Relaxed structures from a DFT study of SiH(NMe2)3 adsorbed on bare Rh(111)

They can include metastable forms and reference structures, such as a clean host or a free molecule. Learned potentials proposed many of the starting structures, and made any amorphous part.

A slab (C6H19N3Rh64Si), relaxed in r2SCAN+rVV10 with the first 32 atoms held:
93
Lattice="10.7142 0 0 -5.3571 9.2788 0 0 0 27" pbc="T T F"
Rh 0 1.546 5
Rh 2.679 1.546 5
Rh 5.357 1.546 5
Rh 8.036 1.546 5
Rh -1.339 3.866 5
Rh 1.339 3.866 5
Rh 4.018 3.866 5
Rh 6.696 3.866 5
Rh -2.679 6.186 5
Rh 0 6.186 5
Rh 2.679 6.186 5
Rh 5.357 6.186 5
Rh -4.018 8.506 5
Rh -1.339 8.506 5
Rh 1.339 8.506 5
Rh 4.018 8.506 5
Rh 1.339 0.773 7.187
Rh 4.018 0.773 7.187
Rh 6.696 0.773 7.187
Rh 9.375 0.773 7.187
Rh 0 3.093 7.187
Rh 2.679 3.093 7.187
Rh 5.357 3.093 7.187
Rh 8.036 3.093 7.187
Rh -1.339 5.413 7.187
Rh 1.339 5.413 7.187
Rh 4.018 5.413 7.187
Rh 6.696 5.413 7.187
Rh -2.679 7.732 7.187
Rh 0 7.732 7.187
Rh 2.679 7.732 7.187
Rh 5.357 7.732 7.187
Rh 0 0.002 9.325
Rh 5.349 0.008 9.331
Rh 8.036 0.012 9.334
Rh -1.338 2.336 9.344
Rh 1.323 2.323 9.35
Rh 6.693 2.326 9.336
Rh 5.351 4.638 9.336
Rh -4.017 6.967 9.335
Rh -1.342 6.964 9.333
Rh 1.333 6.957 9.333
Rh 4.011 6.964 9.339
Rh 2.671 0.026 9.355
Rh 3.993 2.316 9.353
Rh -2.662 4.633 9.359
Rh -0.003 4.635 9.351
Rh 2.663 4.632 9.354
Rh -0.031 1.518 11.524
Rh 8.012 1.545 11.484
Rh 5.357 1.55 11.485
Rh 4.033 3.892 11.478
Rh 6.682 3.881 11.485
Rh -2.693 6.204 11.484
Rh -0.01 6.221 11.476
Rh 2.682 6.209 11.489
Rh 5.354 6.198 11.492
Rh -4.032 8.501 11.478
Rh -1.338 8.516 11.481
Rh 1.336 8.514 11.488
Rh 4.009 8.511 11.491
Rh 2.677 1.564 11.62
Rh -1.35 3.884 11.616
Rh 1.35 3.904 11.589
H 1.34 3.954 13.274
Si 0.486 2.463 13.546
N 2.378 1.78 13.694
N -1.053 3.767 13.692
H 8.286 2.175 13.933
H 3.368 3.645 13.904
H 0.064 5.559 13.892
H -3.668 9.07 13.934
H 3.443 0.008 14.128
H 7.589 3.801 14.103
H 4.389 2.221 14.196
H -1.684 5.733 14.165
H 9.812 0.055 14.27
C 2.463 0.457 14.33
C 3.384 2.638 14.334
C 8.47 3.182 14.321
C -0.821 5.073 14.319
N 0.054 1.729 15.082
C 10.056 0.488 15.245
H 2.329 0.544 15.415
H 3.183 2.712 15.412
H 8.599 3.121 15.408
H -0.667 4.95 15.4
H 9.113 0.633 15.797
H 5.297 9.027 15.803
H 0.934 3.3 16.162
C 0.402 2.36 16.329
H 1.051 1.718 16.948
H -0.49 2.588 16.937

A slab (C6H19N3Rh64Si), relaxed in r2SCAN+rVV10 with the first 32 atoms held:
93
Lattice="10.7142 0 0 -5.3571 9.2788 0 0 0 27" pbc="T T F"
Rh 0 1.546 5
Rh 2.679 1.546 5
Rh 5.357 1.546 5
Rh 8.036 1.546 5
Rh -1.339 3.866 5
Rh 1.339 3.866 5
Rh 4.018 3.866 5
Rh 6.696 3.866 5
Rh -2.679 6.186 5
Rh 0 6.186 5
Rh 2.679 6.186 5
Rh 5.357 6.186 5
Rh -4.018 8.506 5
Rh -1.339 8.506 5
Rh 1.339 8.506 5
Rh 4.018 8.506 5
Rh 1.339 0.773 7.187
Rh 4.018 0.773 7.187
Rh 6.696 0.773 7.187
Rh 9.375 0.773 7.187
Rh 0 3.093 7.187
Rh 2.679 3.093 7.187
Rh 5.357 3.093 7.187
Rh 8.036 3.093 7.187
Rh -1.339 5.413 7.187
Rh 1.339 5.413 7.187
Rh 4.018 5.413 7.187
Rh 6.696 5.413 7.187
Rh -2.679 7.732 7.187
Rh 0 7.732 7.187
Rh 2.679 7.732 7.187
Rh 5.357 7.732 7.187
Rh 0.001 0.004 9.331
Rh -1.335 2.329 9.332
Rh 4.011 2.324 9.327
Rh 6.693 2.322 9.33
Rh -2.67 4.645 9.329
Rh 2.663 4.641 9.345
Rh 5.349 4.641 9.332
Rh 1.324 6.948 9.343
Rh -4.012 6.959 9.329
Rh -1.338 6.956 9.344
Rh 4.004 6.956 9.337
Rh -2.679 9.277 9.331
Rh -0.001 9.272 9.336
Rh 2.671 9.275 9.332
Rh 1.336 2.344 9.364
Rh 0.004 4.645 9.37
Rh -0.015 1.536 11.48
Rh 2.683 1.527 11.475
Rh 8.028 1.545 11.481
Rh 5.356 1.552 11.481
Rh -1.366 3.843 11.485
Rh 4.031 3.866 11.48
Rh 6.686 3.868 11.477
Rh -2.725 6.187 11.511
Rh 2.692 6.208 11.483
Rh 5.357 6.194 11.483
Rh -4.04 8.514 11.485
Rh -1.358 8.539 11.517
Rh 1.343 8.521 11.487
Rh 4.016 8.508 11.487
Rh 1.358 3.844 11.658
Rh 0.016 6.171 11.678
H -1.317 6.975 12.504
H 1.121 8.328 13.62
H 3.511 3.235 13.763
H -1.588 3.472 13.811
N 1.513 3.929 13.815
Si 0.532 5.502 13.82
H 3.339 5.013 13.922
H 0.011 2.439 14.045
H 7.937 4.753 14.044
C 2.927 4.049 14.222
H 1.664 1.885 14.284
H 2.729 8.276 14.391
C 0.976 2.717 14.462
C -1.915 4.247 14.516
C 1.671 8.01 14.523
N -0.86 5.182 14.838
N 1.474 6.602 14.77
H -2.19 6.837 14.904
H 3.021 3.946 15.309
H 1.264 8.615 15.348
H 8.434 3.737 15.417
H 0.869 2.881 15.542
C -1.44 6.326 15.53
H -0.675 7.049 15.805
C 1.867 6.238 16.12
H 2.954 6.308 16.257
H 1.55 5.222 16.357
H -1.945 5.989 16.443
H 1.397 6.905 16.856

A slab (C6H19N3Rh64Si), relaxed in r2SCAN+rVV10 with the first 32 atoms held:
93
Lattice="10.7142 0 0 -5.3571 9.2788 0 0 0 27" pbc="T T F"
Rh 0 1.546 5
Rh 2.679 1.546 5
Rh 5.357 1.546 5
Rh 8.036 1.546 5
Rh -1.339 3.866 5
Rh 1.339 3.866 5
Rh 4.018 3.866 5
Rh 6.696 3.866 5
Rh -2.679 6.186 5
Rh 0 6.186 5
Rh 2.679 6.186 5
Rh 5.357 6.186 5
Rh -4.018 8.506 5
Rh -1.339 8.506 5
Rh 1.339 8.506 5
Rh 4.018 8.506 5
Rh 1.339 0.773 7.187
Rh 4.018 0.773 7.187
Rh 6.696 0.773 7.187
Rh 9.375 0.773 7.187
Rh 0 3.093 7.187
Rh 2.679 3.093 7.187
Rh 5.357 3.093 7.187
Rh 8.036 3.093 7.187
Rh -1.339 5.413 7.187
Rh 1.339 5.413 7.187
Rh 4.018 5.413 7.187
Rh 6.696 5.413 7.187
Rh -2.679 7.732 7.187
Rh 0 7.732 7.187
Rh 2.679 7.732 7.187
Rh 5.357 7.732 7.187
Rh 1.338 2.333 9.326
Rh 4.013 2.325 9.329
Rh 6.691 2.319 9.326
Rh 9.372 2.322 9.323
Rh -2.679 4.647 9.329
Rh 5.347 4.647 9.329
Rh 0.004 4.657 9.345
Rh 2.67 4.653 9.339
Rh 3.995 6.957 9.341
Rh 6.687 6.959 9.334
Rh -2.676 9.278 9.327
Rh 2.666 9.271 9.342
Rh 5.342 9.274 9.329
Rh -1.323 6.957 9.357
Rh 1.335 6.964 9.395
Rh 0.008 9.267 9.356
Rh -0.005 1.548 11.476
Rh 2.663 1.537 11.478
Rh 5.337 1.579 11.475
Rh 8.034 1.576 11.468
Rh 1.318 3.829 11.494
Rh -1.357 3.856 11.473
Rh 4.042 3.854 11.518
Rh 6.687 3.877 11.483
Rh -2.716 6.186 11.479
Rh 5.354 6.196 11.488
Rh -4.031 8.513 11.483
Rh -1.383 8.53 11.477
Rh 4.037 8.515 11.474
Rh -0.069 6.173 11.632
Rh 1.327 8.58 11.636
Rh 2.657 6.218 11.655
H 2.752 4.65 12.48
Si 1.637 6.857 13.616
N -0.012 6.08 13.812
N 1.452 8.672 13.799
H -1.49 7.606 13.919
H 3.583 8.702 13.918
H 8.154 1.016 13.982
H -0.781 4.127 14.029
H 0.994 4.206 13.984
H 4.272 5.755 14.047
H -0.596 9.219 13.958
H -2.059 5.98 14.24
H 5.911 1.226 14.273
C 0.094 4.707 14.348
C 2.715 9.248 14.304
C 5.718 0.157 14.423
C -1.224 6.67 14.403
N 2.515 6.356 15.018
C 3.892 5.914 15.058
H 0.126 4.736 15.444
H 2.732 9.205 15.4
H -1.102 6.826 15.483
H 0.312 9.234 15.502
H 3.985 4.969 15.609
H 4.537 6.657 15.552
C 1.977 6.604 16.338
H 0.951 6.973 16.282
H 1.97 5.688 16.944
H 2.57 7.352 16.887

A slab (C6H19N3Rh64Si), relaxed in rev-vdW-DF2 with the first 32 atoms held:
93
Lattice="10.7806 0 0 -5.3903 9.3363 0 0 0 27.1674" pbc="T T F"
Rh 0 1.556 5.031
Rh 2.696 1.556 5.031
Rh 5.39 1.556 5.031
Rh 8.086 1.556 5.031
Rh -1.347 3.89 5.031
Rh 1.347 3.89 5.031
Rh 4.043 3.89 5.031
Rh 6.737 3.89 5.031
Rh -2.696 6.224 5.031
Rh 0 6.224 5.031
Rh 2.696 6.224 5.031
Rh 5.39 6.224 5.031
Rh -4.043 8.559 5.031
Rh -1.347 8.559 5.031
Rh 1.347 8.559 5.031
Rh 4.043 8.559 5.031
Rh 1.347 0.778 7.232
Rh 4.043 0.778 7.232
Rh 6.737 0.778 7.232
Rh 9.433 0.778 7.232
Rh 0 3.112 7.232
Rh 2.696 3.112 7.232
Rh 5.39 3.112 7.232
Rh 8.086 3.112 7.232
Rh -1.347 5.447 7.232
Rh 1.347 5.447 7.232
Rh 4.043 5.447 7.232
Rh 6.738 5.447 7.232
Rh -2.696 7.78 7.232
Rh 0 7.78 7.232
Rh 2.696 7.78 7.232
Rh 5.39 7.78 7.232
Rh -0.002 0.002 9.385
Rh 2.687 0.027 9.416
Rh 5.382 0.009 9.392
Rh 8.085 0.012 9.394
Rh 1.332 2.337 9.411
Rh 4.017 2.33 9.415
Rh 6.733 2.341 9.396
Rh -1.348 2.351 9.407
Rh -2.678 4.662 9.421
Rh -0.004 4.664 9.414
Rh 2.678 4.662 9.413
Rh 5.384 4.669 9.394
Rh -4.043 7.01 9.394
Rh -1.352 7.008 9.392
Rh 1.341 7.003 9.393
Rh 4.036 7.008 9.398
Rh 4.058 3.916 11.547
Rh -0.009 6.26 11.545
Rh -4.057 8.553 11.549
Rh -0.03 1.53 11.594
Rh 5.39 1.561 11.558
Rh 8.061 1.555 11.554
Rh 1.358 3.926 11.648
Rh 6.723 3.904 11.556
Rh -2.709 6.243 11.557
Rh 2.698 6.247 11.561
Rh 5.388 6.236 11.564
Rh -1.346 8.568 11.553
Rh 1.344 8.568 11.561
Rh 4.034 8.564 11.562
Rh 2.693 1.573 11.695
Rh -1.358 3.908 11.692
H 1.341 3.959 13.355
Si 0.487 2.468 13.638
N 2.393 1.786 13.789
N -1.057 3.784 13.789
H 8.328 2.194 14.028
H 3.363 3.673 14
H 0.09 5.568 13.991
H -3.674 9.117 14.026
H 3.477 0.015 14.231
H 7.645 3.836 14.21
H 9.875 0.045 14.325
H 4.405 2.252 14.307
H -1.665 5.763 14.282
C 2.485 0.46 14.429
C 3.387 2.661 14.436
C 8.526 3.204 14.424
C -0.802 5.087 14.425
N 0.046 1.715 15.178
C 10.112 0.467 15.315
H 2.347 0.547 15.523
H 3.175 2.735 15.521
H 8.659 3.139 15.519
H -0.641 4.953 15.513
H 9.157 0.603 15.866
H 5.32 9.051 15.873
H 0.921 3.28 16.293
C 0.384 2.33 16.44
H 1.033 1.672 17.059
H -0.52 2.547 17.05

A slab (C6H19N3Rh64Si), relaxed in vdW-DF2 with the first 32 atoms held:
93
Lattice="11.1738 0 0 -5.5869 9.6768 0 0 0 28.1583" pbc="T T F"
Rh 0 1.612 5.215
Rh 2.794 1.612 5.215
Rh 5.587 1.612 5.215
Rh 8.381 1.612 5.215
Rh -1.396 4.032 5.215
Rh 1.396 4.032 5.215
Rh 4.19 4.032 5.215
Rh 6.983 4.032 5.215
Rh -2.794 6.451 5.215
Rh 0 6.451 5.215
Rh 2.794 6.451 5.215
Rh 5.587 6.451 5.215
Rh -4.19 8.871 5.215
Rh -1.396 8.871 5.215
Rh 1.396 8.871 5.215
Rh 4.19 8.871 5.215
Rh 1.396 0.806 7.495
Rh 4.19 0.806 7.495
Rh 6.983 0.806 7.495
Rh 9.777 0.806 7.495
Rh 0 3.226 7.495
Rh 2.794 3.226 7.495
Rh 5.587 3.226 7.495
Rh 8.381 3.226 7.495
Rh -1.396 5.645 7.495
Rh 1.396 5.645 7.495
Rh 4.19 5.645 7.495
Rh 6.983 5.645 7.495
Rh -2.794 8.064 7.495
Rh 0 8.064 7.495
Rh 2.794 8.064 7.495
Rh 5.587 8.064 7.495
Rh 0.008 0.013 9.74
Rh 5.58 0.002 9.719
Rh 8.395 0.017 9.723
Rh 6.989 2.424 9.72
Rh -2.78 4.846 9.733
Rh 5.575 4.842 9.715
Rh -1.408 7.251 9.733
Rh 1.392 7.256 9.716
Rh 4.194 7.269 9.727
Rh 2.785 0.022 9.754
Rh 1.378 2.425 9.764
Rh 4.159 2.413 9.751
Rh -1.387 2.464 9.785
Rh 0 4.823 9.764
Rh 2.767 4.826 9.758
Rh -4.164 7.255 9.769
Rh 6.909 4 11.92
Rh 4.198 4.062 11.943
Rh 0.046 6.513 11.921
Rh 5.604 1.595 11.965
Rh 8.371 1.607 11.979
Rh 2.809 6.486 11.972
Rh 5.562 6.47 11.974
Rh -4.188 8.845 11.968
Rh -1.386 8.872 11.959
Rh 1.41 8.889 11.971
Rh 4.189 8.889 11.983
Rh -0.033 1.6 12.074
Rh 2.848 1.583 12.119
Rh -2.827 6.435 12.143
Rh -1.492 4.086 12.198
Rh 1.404 4.093 12.176
H 1.497 4.165 13.876
N -2.183 5.345 13.871
Si 0.934 2.515 13.986
H 7.169 4.252 14.199
H -0.354 6.429 14.182
N 2.593 1.759 14.381
H 3.721 3.562 14.596
H -3.886 9.511 14.652
C 7.936 4.79 14.765
C -1.18 5.999 14.756
H 9.605 1.405 14.864
H 4.638 2.074 14.882
C 3.673 2.565 15.033
H -2.143 9.571 14.97
C 2.502 0.438 15.082
H 7.445 5.602 15.317
H -1.656 6.808 15.326
N 0.05 2.612 15.497
H 8.385 4.092 15.481
H -0.766 5.264 15.454
C 10.072 1.739 15.79
H 3.484 2.65 16.11
H 2.303 0.592 16.151
H 10.371 0.85 16.367
H 9.326 2.283 16.382
H 1.428 3.909 16.454
C 0.65 3.187 16.711
H -0.114 3.715 17.296
H 1.091 2.42 17.367

A slab (C6H19N3Rh64Si), relaxed in rev-vdW-DF2 with the first 32 atoms held:
93
Lattice="10.7806 0 0 -5.3903 9.3363 0 0 0 27.1674" pbc="T T F"
Rh 0 1.556 5.031
Rh 2.696 1.556 5.031
Rh 5.39 1.556 5.031
Rh 8.086 1.556 5.031
Rh -1.347 3.89 5.031
Rh 1.347 3.89 5.031
Rh 4.043 3.89 5.031
Rh 6.737 3.89 5.031
Rh -2.696 6.224 5.031
Rh 0 6.224 5.031
Rh 2.696 6.224 5.031
Rh 5.39 6.224 5.031
Rh -4.043 8.559 5.031
Rh -1.347 8.559 5.031
Rh 1.347 8.559 5.031
Rh 4.043 8.559 5.031
Rh 1.347 0.778 7.232
Rh 4.043 0.778 7.232
Rh 6.737 0.778 7.232
Rh 9.433 0.778 7.232
Rh 0 3.112 7.232
Rh 2.696 3.112 7.232
Rh 5.39 3.112 7.232
Rh 8.086 3.112 7.232
Rh -1.347 5.447 7.232
Rh 1.347 5.447 7.232
Rh 4.043 5.447 7.232
Rh 6.738 5.447 7.232
Rh -2.696 7.78 7.232
Rh 0 7.78 7.232
Rh 2.696 7.78 7.232
Rh 5.39 7.78 7.232
Rh 1.345 2.346 9.386
Rh 4.036 2.34 9.389
Rh 6.731 2.335 9.385
Rh 9.429 2.337 9.383
Rh -2.698 4.676 9.388
Rh 0.002 4.686 9.405
Rh 2.686 4.683 9.399
Rh 5.379 4.676 9.39
Rh -1.333 7 9.419
Rh 4.02 7.001 9.402
Rh 6.728 7.003 9.393
Rh -2.694 9.335 9.387
Rh 0.008 9.326 9.417
Rh 2.682 9.329 9.404
Rh 5.376 9.333 9.389
Rh 1.341 7.008 9.457
Rh -0.006 1.557 11.549
Rh 5.371 1.588 11.545
Rh 8.084 1.587 11.538
Rh -1.366 3.879 11.542
Rh -2.733 6.224 11.55
Rh -1.389 8.581 11.55
Rh 4.062 8.567 11.545
Rh 2.68 1.546 11.551
Rh 1.326 3.853 11.563
Rh 4.067 3.877 11.587
Rh 6.728 3.901 11.556
Rh 5.387 6.234 11.56
Rh -4.055 8.565 11.556
Rh -0.069 6.209 11.704
Rh 2.674 6.258 11.725
Rh 1.336 8.633 11.707
H 2.76 4.673 12.555
Si 1.665 6.896 13.711
N 0.006 6.104 13.902
N 1.464 8.723 13.891
H -1.489 7.625 14.029
H 3.605 8.772 14.009
H 8.188 1.03 14.078
H -0.747 4.133 14.127
H 1.038 4.229 14.063
H 4.289 5.752 14.131
H -0.602 9.242 14.053
H 5.928 1.217 14.369
C 0.131 4.726 14.439
H -2.044 5.984 14.366
C 2.726 9.311 14.4
C 5.75 0.138 14.52
C -1.206 6.686 14.514
N 2.551 6.406 15.124
C 3.909 5.897 15.153
H 0.175 4.755 15.543
H 2.743 9.267 15.506
H -1.066 6.846 15.6
H 0.316 9.27 15.607
H 3.961 4.924 15.68
H 4.59 6.601 15.675
H 1.003 7.071 16.402
C 2.02 6.655 16.451
H 1.974 5.723 17.049
H 2.649 7.374 17.015

A slab (C6H19N3Rh64Si), relaxed in vdW-DF2 with the first 32 atoms held:
93
Lattice="11.1738 0 0 -5.5869 9.6768 0 0 0 28.1583" pbc="T T F"
Rh 0 1.612 5.215
Rh 2.794 1.612 5.215
Rh 5.587 1.612 5.215
Rh 8.381 1.612 5.215
Rh -1.396 4.032 5.215
Rh 1.396 4.032 5.215
Rh 4.19 4.032 5.215
Rh 6.983 4.032 5.215
Rh -2.794 6.451 5.215
Rh 0 6.451 5.215
Rh 2.794 6.451 5.215
Rh 5.587 6.451 5.215
Rh -4.19 8.871 5.215
Rh -1.396 8.871 5.215
Rh 1.396 8.871 5.215
Rh 4.19 8.871 5.215
Rh 1.396 0.806 7.495
Rh 4.19 0.806 7.495
Rh 6.983 0.806 7.495
Rh 9.777 0.806 7.495
Rh 0 3.226 7.495
Rh 2.794 3.226 7.495
Rh 5.587 3.226 7.495
Rh 8.381 3.226 7.495
Rh -1.396 5.645 7.495
Rh 1.396 5.645 7.495
Rh 4.19 5.645 7.495
Rh 6.983 5.645 7.495
Rh -2.794 8.064 7.495
Rh 0 8.064 7.495
Rh 2.794 8.064 7.495
Rh 5.587 8.064 7.495
Rh 1.395 2.433 9.72
Rh 4.183 2.426 9.726
Rh 6.976 2.42 9.72
Rh 9.774 2.421 9.717
Rh -2.796 4.847 9.724
Rh 5.573 4.849 9.727
Rh 0.005 4.86 9.744
Rh 2.784 4.861 9.741
Rh 4.159 7.25 9.746
Rh 6.972 7.258 9.73
Rh -2.79 9.674 9.722
Rh 2.779 9.666 9.743
Rh 5.572 9.671 9.723
Rh -1.373 7.252 9.77
Rh 1.392 7.263 9.809
Rh 0.016 9.661 9.769
Rh 8.379 1.653 11.947
Rh 4.213 8.876 11.95
Rh -0.005 1.613 11.967
Rh 2.778 1.601 11.968
Rh 5.562 1.654 11.962
Rh -1.417 4.017 11.955
Rh 1.372 3.988 11.97
Rh 4.218 4.022 12.017
Rh 6.971 4.046 11.975
Rh -2.84 6.45 11.966
Rh 5.577 6.462 11.981
Rh -4.204 8.877 11.974
Rh -1.442 8.897 11.966
Rh -0.082 6.432 12.153
Rh 1.389 8.962 12.16
Rh 2.739 6.514 12.251
H 2.871 4.84 12.95
Si 1.774 7.114 14.314
N 0.09 6.323 14.468
N 1.572 8.963 14.454
H 1.087 4.417 14.614
H -1.414 7.844 14.629
H 3.722 9.071 14.558
H 8.475 0.953 14.668
H -0.681 4.351 14.712
H 4.389 5.916 14.747
H -0.501 9.482 14.656
H 6.215 1.101 15.003
C 0.204 4.919 15.006
H -1.956 6.22 15
C 2.848 9.579 14.966
C 6.039 0.028 15.119
C -1.125 6.92 15.113
N 2.658 6.62 15.741
C 4.026 6.08 15.76
H 0.269 4.943 16.1
H 2.88 9.514 16.061
H -0.958 7.094 16.184
H 0.412 9.471 16.191
H 4.06 5.12 16.296
H 4.716 6.772 16.265
C 2.146 6.874 17.095
H 1.14 7.295 17.064
H 2.788 7.579 17.643
H 2.102 5.945 17.683
